Relaxed surfaces of H2Si5C5 (Cmc21)

Miller indices refer to the conventional cell with roughly a = 3.1 Å, b = 35.6 Å, c = 4.4 Å. A slab's termination, or an adsorbate's site, needn't be the most stable one. Unless it was free, the lattice is the bulk crystal's, which may come from another functional.

A (010) slab (10 C, 4 H and 10 Si atoms), relaxed in r2SCAN+rVV10:
24
Lattice="3.0835 0 0 0 4.3639 0 0 0 29.9919" pbc="T T F"
H 0 0.822 6.849
H 1.542 2.684 7.207
C 1.542 3.303 8.114
Si 0 4.355 8.091
C 0 1.095 9.612
Si 1.542 2.178 9.617
C 1.542 3.274 11.153
Si 0 4.363 11.152
C 0 1.093 12.689
Si 1.542 2.183 12.69
Si 0 0.001 14.227
C 1.542 3.275 14.228
C 0 1.093 15.764
Si 1.542 2.183 15.765
Si 0 0.001 17.302
C 1.542 3.275 17.303
C 0 1.092 18.839
Si 1.542 2.181 18.84
C 1.542 3.277 20.379
Si 0 4.36 20.375
C 0 1.121 21.878
Si 1.542 2.173 21.901
H 0 0.502 22.785
H 1.542 3.004 23.143
